Relaxed crystal structures

CdAl4Sb4S (I-4), relaxed in r2SCAN+rVV10:
{"group": "I-4", "cell": {"a": 9.58, "c": 6.06}, "sites": [["Cd", "2a", 0, 0, 0], ["S", "2d", 0, 0.5, 0.75], ["Al", "8g", 0.1885, 0.4063, 0.9828], ["Sb", "8g", 0.1052, 0.2132, 0.262]]}
